Relaxed structures: P4/mmm FePt(101) on P63/mmc Mo2GaC(0001)

2 cells of FePt(101) on 3 of Mo2GaC(0001), with [11-1] along [1-100]; the film is strained by −0.8% and −3.3% in the plane and +2.2% along its normal. The learned potential PET-MAD placed the film on the substrate, for up to three pairs of terminations. DFT then relaxed up to 6 Å on each side of the interface, with the rest of the substrate held and the rest of the film rigid, and the same atoms of each slab alone.

The interface (6 C, 12 Fe, 6 Ga, 12 Mo and 12 Pt atoms), relaxed in r2SCAN+rVV10:
48
Lattice="0 5.276 0 -4.5692 -2.638 0 0 0 38.4" pbc="T T F"
Ga -4.566 -0.876 6.962
Ga -1.52 -0.876 6.962
Ga -3.043 1.762 6.962
Mo -3.044 -1.752 9.049
Mo -4.567 0.886 9.049
Mo -1.521 0.886 9.049
C -3.046 0.005 10.211
C 0 0.005 10.211
C -1.523 2.643 10.211
Mo -4.567 -0.875 11.394
Mo -1.521 -0.875 11.394
Mo -3.044 1.764 11.394
Ga -3.046 -1.759 13.491
Ga -1.523 0.879 13.491
Ga 0 3.517 13.491
Mo -4.566 -0.876 15.566
Mo -1.512 -0.862 15.585
Mo -3.053 1.747 15.587
C -1.521 2.636 16.688
C -3.037 0.015 16.8
C -4.568 2.63 16.801
Mo -1.508 0.933 17.928
Mo -3.018 3.513 17.872
Mo -0.048 3.481 17.936
Pt -1.704 2.792 20.143
Pt -4.033 -1.133 20.171
Fe -1.737 0.075 20.327
Fe -3.94 1.503 20.308
Fe -2.486 -1.183 22.458
Pt -0.183 0.162 22.467
Pt -2.46 1.48 22.467
Fe -0.195 2.795 22.486
Pt -3.229 0.159 24.697
Fe -0.941 1.487 24.667
Fe -3.223 2.803 24.666
Pt -0.944 4.12 24.698
Pt -4.015 -1.204 26.907
Fe -1.73 0.115 26.907
Fe -4.015 1.434 26.907
Pt -1.73 2.753 26.907
Fe -2.532 -1.274 29.152
Pt -0.247 0.045 29.152
Pt -2.532 1.364 29.152
Fe -0.247 2.683 29.152
Pt -3.334 -0.024 31.398
Fe -1.049 1.295 31.398
Fe -3.334 2.614 31.398
Pt -1.049 3.933 31.398

The strained slab of P4/mmm FePt(101) alone (12 Fe and 12 Pt atoms), relaxed in r2SCAN+rVV10:
24
Lattice="0 5.276 0 -4.5692 -2.638 0 0 0 25.6" pbc="T T F"
Fe -1.281 0.28 7.117
Fe -3.566 1.599 7.117
Pt -3.558 -1.026 7.388
Pt -1.273 2.932 7.388
Pt -2.352 1.063 9.374
Pt -0.067 5.02 9.374
Fe -0.076 2.367 9.603
Fe -2.361 3.686 9.603
Pt -3.1 -0.233 11.716
Fe -0.83 1.062 11.688
Fe -3.115 2.381 11.688
Pt -0.815 3.724 11.716
Pt -3.867 -1.56 13.923
Fe -1.582 -0.241 13.923
Fe -3.867 1.078 13.923
Pt -1.582 2.397 13.923
Pt -2.384 1.008 16.169
Fe -0.099 2.327 16.169
Fe -2.384 3.646 16.169
Pt -0.099 4.965 16.169
Pt -3.186 -0.38 18.415
Fe -0.901 0.939 18.415
Fe -3.186 2.258 18.415
Pt -0.901 3.577 18.415
